Relaxed structures from a DFT study of In on Al's site near the interface of amorphous Al2O3 on amorphous InGaZnO4

They can include metastable forms and reference structures, such as a clean host or a free molecule. Learned potentials proposed many of the starting structures, and made any amorphous part.

A periodic cell (Al51Ga20In21O158Zn20, charge -1, net moment 1 μB), relaxed in r2SCAN:
270
Lattice="11 0 0 0 11 0 0 0 25.6374" pbc="T T T"
O 7.592 9.465 0.196
Ga 8.302 3.74 0.316
O 0.279 9.901 0.269
In 2.573 3.932 0.497
O 5.716 7.168 0.648
Zn 6.966 0.229 0.708
Zn 3.538 0.519 0.673
Ga 5.699 5.278 1.074
O 8.973 5.324 1.079
In 3.58 7.495 1.101
O 1.39 7.706 1.141
In 9.416 9.069 1.062
O 5.839 3.2 1.161
In 10.954 6.126 1.169
O 3.845 5.369 1.3
O 3.07 2.18 1.632
O 9.083 2.655 1.604
O 3.342 9.79 1.586
O 0.397 0.954 1.745
Zn 10.991 2.875 1.654
Zn 1.469 9.627 1.877
O 0.941 4.459 2.171
O 5.814 0.272 2.34
O 8.78 10.596 2.444
O 9.647 7.525 2.531
Ga 5.793 2.102 2.574
O 6.397 5.527 2.851
Zn 8.446 5.801 2.953
Ga 10.355 0.286 3.097
O 4.292 7.679 3.096
Ga 2.831 2.015 3.436
Zn 8.856 2.866 3.517
O 0.387 9.714 3.507
In 4.268 9.866 3.492
O 1.055 6.707 3.701
O 7.16 2.078 3.812
O 4.585 2.672 3.883
Zn 4.987 4.686 3.979
Ga 1.329 4.863 3.975
Ga 10.729 7.96 3.983
O 2.888 0.343 4.136
In 7.373 10.913 4.139
O 9.371 4.548 4.242
O 1.608 2.995 4.348
Zn 2.874 7.106 4.303
In 6.036 7.306 4.299
O 6.029 9.372 4.448
O 10.092 1.462 4.484
O 3.2 5.173 4.564
O 7.937 6.878 4.994
O 2.957 8.832 5.134
Zn 1.592 10.181 5.054
Ga 5.701 2.422 5.508
O 6.175 4.224 5.524
O 8.769 10.062 5.476
Zn 0.124 2.949 5.668
O 10.654 8.12 5.782
O 6.554 0.88 5.931
O 0.846 4.915 5.901
In 8.303 4.971 5.967
O 5.04 6.82 6.121
In 2.786 4.075 6.41
In 9.76 0.552 6.498
O 4.126 2.35 6.59
In 8.654 8.235 6.588
O 0.822 10.758 6.745
Zn 0.283 6.536 6.764
O 9.702 2.658 7.019
In 3.877 8.3 6.951
Zn 2.726 0.936 7.104
O 1.486 2.541 7.186
O 4.131 10.404 7.329
Zn 5.659 5.397 7.357
O 9.397 6.306 7.399
O 1.733 7.688 7.629
In 6.335 10.834 7.679
O 7.419 4.44 7.794
O 7.02 8.822 7.786
Ga 0.797 9.301 7.915
O 4.005 4.529 8.058
O 8.415 0.43 8.151
In 8.074 2.569 8.519
O 6.058 1.889 8.643
Ga 4.396 2.72 8.557
O 10.107 9.07 8.664
In 0.225 3.089 8.793
Zn 8.508 5.544 9.031
O 3.311 1.188 9.111
O 4.191 8.328 9.062
Ga 3.857 10.222 9.244
O 5.952 6.126 9.252
O 1.939 9.783 9.361
O 10.903 1.169 9.573
Zn 2.246 7.607 9.587
O 9.421 3.842 9.655
In 6.318 8.164 9.654
O 5.674 10.406 9.844
O 1.67 3.953 10.003
In 9.329 10.939 10.013
Zn 1.619 0.558 10.075
Ga 9.982 7.935 10.184
Ga 4.691 5.296 10.283
O 8.318 7.087 10.252
O 4.533 3.43 10.39
O 0.491 6.963 10.421
Zn 6.09 1.299 10.556
O 8.04 1.541 10.591
O 3.207 6.404 10.75
Ga 2.86 3.054 11.17
O 9.742 9.395 11.358
In 1.192 5.36 11.62
O 2.163 1.447 11.659
In 9.197 2.881 11.698
O 3.42 9.356 11.77
Ga 4.246 7.506 11.944
O 5.442 5.924 11.988
Zn 7.532 6.292 11.968
O 5.925 8.476 11.976
O 5.21 1.225 12.243
O 10.963 3.694 12.275
Zn 5.052 10.32 12.336
O 8.123 4.548 12.405
O 2.806 4.247 12.551
O 10.092 1.087 12.755
Ga 0.913 1.328 12.978
Ga 9.8 8.979 13.167
Ga 2.304 9.123 13.246
O 8.335 7.743 13.267
Zn 4.353 4.905 13.383
O 0.558 8.317 13.427
O 3.258 7.366 13.471
Ga 5.922 2.046 13.682
O 0.557 5.66 13.67
O 7.771 2.196 13.79
Ga 6.715 8.442 13.773
O 1.574 10.796 13.783
O 5.862 3.856 14.011
Al 0.062 4.025 14.063
Al 7.751 4.062 14.055
O 6.292 10.202 14.052
O 0.966 2.519 14.337
Al 0.653 7.044 14.675
O 9.497 9.957 14.68
In 9.313 1.085 14.78
O 9.441 3.83 14.847
O 7.472 5.582 15.039
O 3.163 9.281 15.038
O 5.722 7.602 15.195
O 4.112 5.711 15.311
Al 3.663 7.541 15.282
O 5.309 1.446 15.369
Al 1.99 10.515 15.488
O 1.999 6.821 15.746
O 10.248 7.302 15.692
Al 6.205 10.935 15.651
O 3.07 3.422 15.83
Al 5.812 5.674 15.78
Al 8.682 6.512 15.998
Al 1.409 2.547 16.069
O 0.675 4.293 16.081
Al 2.46 5.08 16.067
O 7.828 0.344 16.23
Al 9.832 9.047 16.219
O 2.261 1.023 16.277
O 8.152 8.218 16.335
O 0.584 9.703 16.255
Al 4.595 2.767 16.388
O 10.543 1.896 16.49
Al 9.814 3.607 16.664
O 5.736 4.096 16.734
O 5.559 9.754 16.771
Al 6.487 8.188 16.901
O 8.064 2.855 17.192
O 8.924 5.192 17.198
O 3.985 7.694 17.279
O 6.569 6.356 17.366
Al 7.262 4.367 17.585
O 2.844 10.267 17.721
Al 7.867 1.214 17.759
O 2.526 5.244 17.847
O 4.317 1.974 17.931
Al 4.243 9.328 17.853
Al 1.125 9.699 17.922
O 1.556 2.598 18.05
Al 2.682 1.103 18.119
O 10.007 9.336 18.195
Al 2.747 6.912 18.311
O 10.309 3.526 18.485
O 1.47 8.1 18.487
O 6.481 0.536 18.64
Al 10.889 1.821 18.601
Al 1.178 4.312 18.639
O 6.683 8.472 18.694
O 0.855 0.212 18.786
O 9.279 0.954 18.782
O 0.125 5.705 18.935
Al 7.072 6.741 19.126
Al 9.443 5.023 19.244
O 7.401 4.688 19.318
In 10.603 7.629 19.323
O 8.769 6.753 19.433
Al 5.126 1.514 19.473
Al 9.449 10.413 19.561
O 4.545 9.339 19.651
Al 6.378 9.945 19.785
O 3.333 0.916 19.891
O 3.405 6.758 19.954
O 1.9 4.21 20.341
O 0.449 1.898 20.416
O 5.87 6.348 20.359
O 5.992 2.766 20.476
O 8.006 10.158 20.474
Al 0.992 0.174 20.665
Al 6.14 4.585 20.788
Al 4.819 7.759 20.753
O 5.564 0.327 20.871
O 2.095 9.745 20.871
Al 3.767 10.495 20.938
O 9.777 4.673 20.971
O 10.476 10.267 20.963
Al 2.963 5.447 21.055
O 0.12 7.46 21.262
O 6.219 8.748 21.432
Al 1.308 2.962 21.465
O 4.379 4.527 21.629
Al 6.597 1.624 21.83
Al 0.095 5.713 21.894
Al 1.724 8.155 21.865
O 3.628 8.207 22.05
Al 7.605 9.584 22.112
O 1.882 6.216 22.209
O 8.264 2.299 22.255
O 7.186 4.827 22.295
Al 8.861 4.157 22.403
O 0.97 0.466 22.477
O 2.695 2.413 22.492
O 0.465 3.936 22.648
Al 10.62 10.21 22.824
O 3.865 10.91 22.757
Al 4.139 3.335 22.92
O 9.087 9.044 22.944
O 6.98 0.057 22.99
O 5.61 2.364 23.132
O 9.786 5.864 23.145
Al 2.443 0.811 23.288
O 0.829 8.914 23.32
O 5.033 6.385 23.61
Al 6.595 5.73 23.711
Al 4.161 7.853 23.671
Al 5.346 10.793 23.748
Al 9.296 7.428 23.751
Al 8.711 1.69 23.882
O 10.003 0.489 24.163
O 9.313 3.494 24.202
O 7.589 7.153 24.169
O 5.369 9.086 24.246
Al 0.094 3.907 24.341
O 4.058 3.447 24.683
O 2.836 8.009 24.782
O 2.131 0.501 24.949
Al 5.708 2.601 25.026
Al 1.056 8.4 25.043
O 6.715 4.585 25.095
O 5.189 0.775 25.227
O 7.501 1.91 25.18
O 0.992 5.125 25.211
O 10.284 7.658 25.209
Al 6.577 8.201 25.201
O 0.572 2.546 25.346
Al 0.435 0.719 25.515

A periodic cell (Al51Ga20In21O158Zn20), relaxed in r2SCAN:
270
Lattice="11 0 0 0 11 0 0 0 25.6374" pbc="T T T"
O 7.586 9.463 0.219
Ga 8.304 3.73 0.317
O 0.273 9.901 0.287
In 2.578 3.933 0.498
Zn 6.935 0.224 0.688
Zn 3.529 0.519 0.665
O 5.721 7.172 0.668
Ga 5.702 5.282 1.077
O 8.977 5.313 1.089
In 3.583 7.493 1.102
In 9.412 9.068 1.069
O 5.843 3.201 1.172
In 10.953 6.126 1.161
O 1.391 7.704 1.152
O 3.848 5.367 1.318
O 3.072 2.179 1.635
O 9.082 2.649 1.617
O 3.345 9.794 1.595
Zn 10.99 2.877 1.65
O 0.402 0.957 1.757
Zn 1.473 9.626 1.878
O 0.93 4.462 2.185
O 5.824 0.266 2.354
O 9.649 7.519 2.542
O 8.796 10.576 2.483
Ga 5.804 2.096 2.578
O 6.401 5.535 2.866
Zn 8.45 5.79 2.951
Ga 10.368 0.286 3.108
O 4.301 7.683 3.102
Ga 2.84 2.011 3.436
Zn 8.857 2.861 3.523
O 0.399 9.712 3.518
In 4.28 9.868 3.491
O 1.064 6.709 3.723
O 7.163 2.071 3.827
O 4.594 2.667 3.886
Zn 4.99 4.679 3.975
Ga 1.337 4.863 3.977
Ga 10.736 7.961 3.984
O 2.901 0.343 4.147
In 7.386 10.907 4.151
O 9.353 4.543 4.259
Zn 2.885 7.106 4.303
In 6.041 7.309 4.3
O 1.629 2.994 4.362
O 10.101 1.455 4.504
O 6.033 9.374 4.464
O 3.207 5.172 4.566
O 7.931 6.889 5.018
O 2.966 8.83 5.139
Zn 1.604 10.179 5.053
Ga 5.711 2.414 5.507
O 6.174 4.22 5.529
O 8.77 10.063 5.51
Zn 0.125 2.938 5.667
O 10.652 8.113 5.783
O 0.846 4.9 5.904
O 6.581 0.884 5.95
In 8.287 4.981 5.973
O 5.044 6.817 6.12
In 2.788 4.044 6.388
In 9.767 0.545 6.526
O 4.135 2.328 6.586
In 8.668 8.234 6.613
O 0.824 10.745 6.739
Zn 0.288 6.528 6.751
In 3.886 8.297 6.949
O 9.71 2.641 7.031
Zn 2.737 0.925 7.108
O 1.489 2.522 7.185
O 4.141 10.396 7.326
Zn 5.649 5.389 7.361
O 9.403 6.295 7.4
O 1.738 7.681 7.618
In 6.348 10.825 7.685
O 7.421 4.435 7.797
O 7.024 8.81 7.795
Ga 0.801 9.29 7.908
O 3.996 4.515 8.032
O 8.425 0.42 8.179
In 8.075 2.564 8.525
O 6.062 1.888 8.646
Ga 4.399 2.717 8.553
O 10.106 9.052 8.635
In 0.23 3.074 8.796
Zn 8.515 5.534 9.037
O 3.325 1.173 9.11
O 4.195 8.322 9.055
O 5.94 6.118 9.25
Ga 3.866 10.212 9.244
O 1.943 9.771 9.349
O 10.927 1.132 9.516
Zn 2.244 7.596 9.578
O 9.427 3.832 9.653
In 6.311 8.153 9.659
O 5.694 10.395 9.822
O 1.663 3.957 9.994
Zn 1.635 0.542 10.076
In 9.341 10.969 10.054
O 8.311 7.088 10.237
Ga 9.976 7.935 10.165
Ga 4.693 5.298 10.305
O 4.523 3.434 10.379
O 0.48 6.957 10.399
Zn 6.087 1.288 10.554
O 8.037 1.553 10.593
O 3.204 6.409 10.747
Ga 2.853 3.062 11.167
O 9.729 9.392 11.338
O 2.155 1.454 11.647
In 1.177 5.362 11.618
In 9.181 2.89 11.722
O 3.422 9.368 11.759
Ga 4.242 7.512 11.944
O 5.437 5.93 11.993
Zn 7.53 6.312 11.977
O 5.926 8.477 11.959
O 5.209 1.224 12.234
O 10.959 3.692 12.275
O 8.117 4.567 12.397
Zn 5.039 10.323 12.367
O 2.803 4.258 12.54
O 10.087 1.07 12.715
Ga 0.905 1.329 12.969
O 8.331 7.761 13.248
Ga 9.799 8.99 13.159
Ga 2.3 9.132 13.241
Zn 4.343 4.908 13.398
O 0.552 8.324 13.407
O 3.251 7.378 13.463
Ga 5.925 2.049 13.672
O 0.537 5.672 13.652
O 7.779 2.205 13.756
Ga 6.714 8.448 13.777
O 1.571 10.801 13.774
O 5.862 3.858 13.995
Al 7.742 4.078 14.05
O 6.282 10.207 14.046
Al 0.059 4.035 14.072
O 0.947 2.513 14.328
Al 0.643 7.052 14.662
O 9.492 9.97 14.668
In 9.313 1.096 14.773
O 9.428 3.833 14.839
O 7.464 5.601 15.027
O 3.161 9.292 15.027
O 5.716 7.614 15.191
O 4.11 5.722 15.304
Al 3.656 7.551 15.281
O 5.308 1.456 15.356
Al 1.987 10.524 15.485
Al 6.197 10.944 15.65
O 1.992 6.828 15.729
O 10.239 7.313 15.677
O 3.065 3.432 15.816
Al 5.809 5.693 15.784
O 0.669 4.301 16.046
Al 8.675 6.523 15.997
Al 1.402 2.554 16.061
Al 2.452 5.089 16.06
O 7.822 0.355 16.219
Al 9.827 9.058 16.213
O 0.578 9.711 16.245
O 2.259 1.034 16.268
O 8.145 8.233 16.323
Al 4.591 2.778 16.381
O 10.534 1.904 16.48
Al 9.799 3.611 16.661
O 5.733 4.108 16.724
O 5.553 9.762 16.77
Al 6.486 8.203 16.904
O 8.057 2.861 17.189
O 8.917 5.199 17.191
O 3.975 7.701 17.273
O 6.568 6.37 17.362
Al 7.256 4.372 17.586
O 2.837 10.274 17.71
Al 7.864 1.22 17.754
O 2.512 5.253 17.838
O 4.314 1.984 17.924
Al 4.235 9.335 17.852
Al 1.116 9.706 17.916
O 1.549 2.608 18.04
Al 2.679 1.111 18.113
O 10.005 9.342 18.189
Al 2.741 6.918 18.312
O 10.305 3.534 18.479
O 1.464 8.108 18.484
O 6.477 0.544 18.638
Al 10.885 1.828 18.602
Al 1.177 4.318 18.649
O 6.681 8.482 18.695
O 0.852 0.22 18.783
O 9.276 0.959 18.777
O 0.124 5.71 18.946
Al 7.069 6.75 19.128
Al 9.44 5.03 19.247
O 7.396 4.698 19.317
In 10.602 7.637 19.327
O 8.768 6.761 19.427
Al 5.123 1.525 19.469
O 4.54 9.347 19.65
Al 9.444 10.418 19.557
Al 6.374 9.955 19.785
O 3.332 0.925 19.884
O 3.402 6.762 19.953
O 1.905 4.21 20.344
O 0.447 1.904 20.414
O 5.869 6.358 20.363
O 5.987 2.777 20.478
O 8.003 10.166 20.475
Al 0.987 0.178 20.662
Al 6.137 4.595 20.792
Al 4.814 7.768 20.753
O 5.561 0.337 20.872
O 2.095 9.752 20.876
Al 3.764 10.507 20.934
O 9.77 4.681 20.974
O 10.473 10.269 20.96
Al 2.962 5.454 21.059
O 0.112 7.469 21.268
O 6.211 8.759 21.438
Al 1.307 2.964 21.467
O 4.379 4.54 21.641
Al 6.593 1.634 21.828
Al 0.09 5.719 21.894
Al 1.721 8.159 21.867
O 3.624 8.201 22.055
Al 7.603 9.59 22.111
O 1.874 6.218 22.21
O 8.261 2.305 22.26
O 7.183 4.832 22.302
Al 8.859 4.159 22.406
O 0.961 0.472 22.478
O 2.692 2.416 22.5
O 0.458 3.935 22.649
Al 10.616 10.211 22.821
O 3.861 10.912 22.758
Al 4.137 3.338 22.923
O 9.084 9.048 22.949
O 6.982 0.064 22.996
O 5.607 2.367 23.139
O 9.788 5.864 23.156
Al 2.436 0.81 23.287
O 0.826 8.918 23.328
O 5.035 6.393 23.644
Al 6.596 5.733 23.718
Al 4.16 7.86 23.676
Al 5.344 10.798 23.743
Al 9.297 7.432 23.753
Al 8.704 1.685 23.882
O 10 0.489 24.173
O 9.311 3.492 24.213
O 7.592 7.154 24.181
Al 0.093 3.905 24.341
O 5.367 9.094 24.256
O 4.059 3.451 24.691
O 2.836 8.018 24.793
O 2.122 0.495 24.95
Al 5.708 2.608 25.028
Al 1.055 8.405 25.048
O 6.715 4.587 25.107
O 5.187 0.776 25.232
O 7.498 1.912 25.188
O 0.996 5.12 25.219
O 10.281 7.66 25.22
Al 6.573 8.2 25.206
O 0.573 2.547 25.354
Al 0.428 0.719 25.516

A periodic cell (Al51Ga20In21O158Zn20, charge +2), relaxed in r2SCAN:
270
Lattice="11 0 0 0 11 0 0 0 25.6374" pbc="T T T"
O 7.586 9.453 0.231
Ga 8.299 3.716 0.295
O 0.275 9.888 0.287
In 2.588 3.929 0.508
Zn 6.933 0.208 0.708
Zn 3.527 0.513 0.673
O 5.722 7.159 0.682
Ga 5.704 5.269 1.087
O 8.983 5.291 1.095
In 3.585 7.486 1.112
In 9.414 9.063 1.075
O 5.847 3.198 1.18
In 10.963 6.117 1.171
O 1.396 7.696 1.164
O 3.852 5.357 1.348
O 9.098 2.688 1.634
O 3.346 9.793 1.615
O 3.073 2.172 1.652
Zn 0.017 2.864 1.655
O 0.397 0.944 1.76
Zn 1.471 9.619 1.881
O 0.933 4.457 2.202
O 5.834 0.273 2.386
O 9.642 7.51 2.549
O 8.786 10.589 2.478
Ga 5.801 2.107 2.592
O 6.401 5.526 2.885
Zn 8.447 5.79 2.949
Ga 10.363 0.278 3.112
O 4.301 7.676 3.118
Ga 2.838 2.011 3.452
Zn 8.863 2.856 3.539
O 0.392 9.706 3.525
In 4.277 9.868 3.508
O 1.052 6.704 3.746
O 7.155 2.103 3.854
O 4.591 2.686 3.903
Zn 4.968 4.692 3.972
Ga 1.331 4.86 3.995
Ga 10.725 7.959 3.993
In 7.369 10.91 4.146
O 2.913 0.353 4.185
O 9.361 4.548 4.252
Zn 2.871 7.111 4.301
In 6.041 7.309 4.309
O 1.632 2.997 4.383
O 10.104 1.46 4.503
O 6.025 9.37 4.489
O 3.2 5.182 4.599
O 7.93 6.886 5.034
O 2.957 8.828 5.146
Zn 1.599 10.182 5.052
Ga 5.704 2.418 5.512
O 8.763 10.065 5.495
O 6.157 4.242 5.57
Zn 0.141 2.93 5.684
O 10.64 8.116 5.798
O 6.56 0.882 5.949
O 0.842 4.901 5.931
In 8.326 4.987 5.972
O 5.047 6.816 6.143
In 2.788 4.066 6.423
In 9.757 0.551 6.504
O 4.134 2.353 6.613
In 8.654 8.244 6.608
O 0.817 10.758 6.739
Zn 0.289 6.535 6.758
O 9.708 2.654 7.033
In 3.875 8.294 6.954
Zn 2.732 0.925 7.106
O 1.497 2.534 7.213
Zn 5.673 5.374 7.333
O 4.129 10.388 7.34
O 9.402 6.295 7.415
O 1.732 7.69 7.621
In 6.334 10.817 7.676
O 7.431 4.439 7.794
O 7.019 8.809 7.799
Ga 0.788 9.298 7.898
O 4.016 4.53 8.085
O 8.416 0.42 8.153
In 8.073 2.548 8.528
Ga 4.396 2.694 8.569
O 10.093 9.064 8.639
O 6.064 1.881 8.658
In 0.214 3.078 8.801
Zn 8.515 5.529 9.041
O 3.314 1.16 9.12
O 4.18 8.31 9.074
O 5.934 6.115 9.217
Ga 3.854 10.21 9.258
O 1.926 9.768 9.355
O 10.911 1.149 9.547
Zn 2.226 7.627 9.584
O 9.402 3.827 9.664
In 6.311 8.159 9.661
O 5.689 10.379 9.818
O 1.638 3.959 10.023
In 9.339 10.935 10.007
Zn 1.619 0.542 10.078
Ga 4.627 5.278 10.201
O 8.301 7.08 10.235
Ga 9.963 7.937 10.164
O 4.501 3.417 10.388
O 0.47 6.965 10.382
Zn 6.095 1.256 10.556
O 8.043 1.516 10.591
O 3.174 6.398 10.731
Ga 2.839 3.052 11.171
O 9.72 9.39 11.337
In 1.168 5.394 11.613
O 2.14 1.453 11.653
In 9.166 2.842 11.737
O 3.431 9.358 11.751
O 5.42 5.885 11.927
Ga 4.242 7.501 11.919
Zn 7.523 6.312 11.972
O 5.935 8.435 11.956
O 5.212 1.207 12.23
O 10.904 3.752 12.283
O 8.13 4.57 12.393
Zn 5.04 10.305 12.386
O 2.806 4.273 12.543
O 10.108 1.087 12.75
Ga 0.928 1.29 13.003
O 8.337 7.744 13.244
Ga 9.805 8.978 13.154
Ga 2.316 9.123 13.242
Zn 4.367 4.921 13.37
O 3.272 7.357 13.448
O 0.565 8.324 13.396
O 0.564 5.685 13.645
Ga 5.936 2.042 13.655
O 7.792 2.213 13.741
Ga 6.73 8.44 13.788
O 1.601 10.788 13.8
O 5.877 3.863 13.949
O 6.286 10.198 14.041
Al 0.066 4.063 14.096
Al 7.758 4.083 14.056
O 1.001 2.556 14.289
Al 0.659 7.064 14.664
O 9.493 9.957 14.661
In 9.302 1.076 14.78
O 9.432 3.856 14.837
O 7.464 5.602 15.024
O 3.19 9.277 15.012
O 5.726 7.611 15.196
O 5.321 1.463 15.34
O 4.127 5.712 15.286
Al 3.679 7.543 15.273
Al 2.026 10.502 15.517
Al 6.196 10.941 15.647
O 2.012 6.83 15.721
O 10.25 7.306 15.674
O 3.077 3.435 15.817
Al 5.817 5.704 15.797
Al 1.417 2.56 16.049
O 0.679 4.309 16.026
Al 8.685 6.516 15.992
Al 2.465 5.092 16.054
O 7.823 0.354 16.215
Al 9.837 9.05 16.205
O 0.589 9.697 16.239
O 2.268 1.04 16.258
O 8.155 8.226 16.32
O 10.549 1.916 16.426
Al 4.598 2.771 16.38
Al 9.801 3.612 16.656
O 5.75 4.101 16.703
O 5.561 9.761 16.773
Al 6.5 8.204 16.913
O 8.071 2.858 17.182
O 8.926 5.199 17.191
O 3.993 7.692 17.272
O 6.577 6.364 17.372
Al 7.265 4.369 17.584
O 2.833 10.257 17.667
Al 7.873 1.216 17.755
O 2.513 5.253 17.835
O 4.323 1.974 17.917
Al 4.24 9.329 17.851
Al 1.108 9.693 17.915
O 1.552 2.603 18.036
Al 2.684 1.101 18.106
O 10.021 9.337 18.187
Al 2.759 6.916 18.312
O 10.308 3.525 18.471
O 1.468 8.093 18.483
O 6.49 0.544 18.641
Al 10.906 1.823 18.629
Al 1.206 4.303 18.658
O 6.705 8.481 18.7
O 0.875 0.215 18.781
O 9.3 0.949 18.761
O 0.122 5.676 18.97
Al 7.079 6.75 19.136
O 7.414 4.681 19.32
Al 9.421 5.001 19.273
In 10.6 7.619 19.3
Al 5.13 1.521 19.466
O 8.777 6.742 19.456
O 4.549 9.341 19.645
Al 9.452 10.411 19.559
Al 6.386 9.952 19.788
O 3.34 0.912 19.872
O 3.409 6.755 19.955
O 1.92 4.198 20.35
O 0.46 1.893 20.423
O 5.875 6.347 20.361
O 5.983 2.773 20.482
O 8.013 10.171 20.482
Al 1.005 0.162 20.664
Al 6.14 4.587 20.799
Al 4.825 7.762 20.755
O 5.567 0.332 20.873
O 2.117 9.742 20.878
Al 3.784 10.508 20.935
O 9.775 4.644 20.991
O 10.493 10.241 20.951
Al 2.978 5.444 21.058
O 0.155 7.435 21.241
O 6.219 8.755 21.435
Al 1.324 2.949 21.479
O 4.384 4.535 21.658
Al 6.591 1.625 21.831
Al 0.087 5.68 21.911
Al 1.749 8.168 21.87
O 3.635 8.18 22.064
Al 7.61 9.583 22.115
O 1.871 6.214 22.2
O 8.258 2.291 22.261
O 7.182 4.823 22.308
Al 8.845 4.13 22.414
O 0.971 0.453 22.479
O 2.706 2.397 22.503
O 0.489 3.933 22.661
Al 10.62 10.2 22.821
O 3.874 10.898 22.763
Al 4.144 3.326 22.935
O 9.094 9.03 22.943
O 6.994 0.057 23.008
O 5.613 2.352 23.15
O 9.793 5.863 23.155
Al 2.446 0.792 23.292
O 0.824 8.893 23.32
Al 6.598 5.725 23.725
O 5.034 6.382 23.666
Al 4.167 7.855 23.689
Al 9.295 7.422 23.767
Al 5.353 10.789 23.756
Al 8.695 1.654 23.879
O 10.003 0.471 24.169
O 9.316 3.479 24.207
O 7.593 7.143 24.195
Al 0.1 3.888 24.35
O 5.373 9.084 24.268
O 4.064 3.44 24.702
O 2.836 8.008 24.8
O 2.126 0.48 24.955
Al 5.709 2.595 25.038
O 6.719 4.579 25.113
Al 1.056 8.391 25.053
O 7.511 1.908 25.205
O 1 5.105 25.23
O 10.284 7.646 25.232
Al 6.576 8.19 25.218
O 5.197 0.765 25.251
O 0.572 2.53 25.36
Al 0.43 0.704 25.514
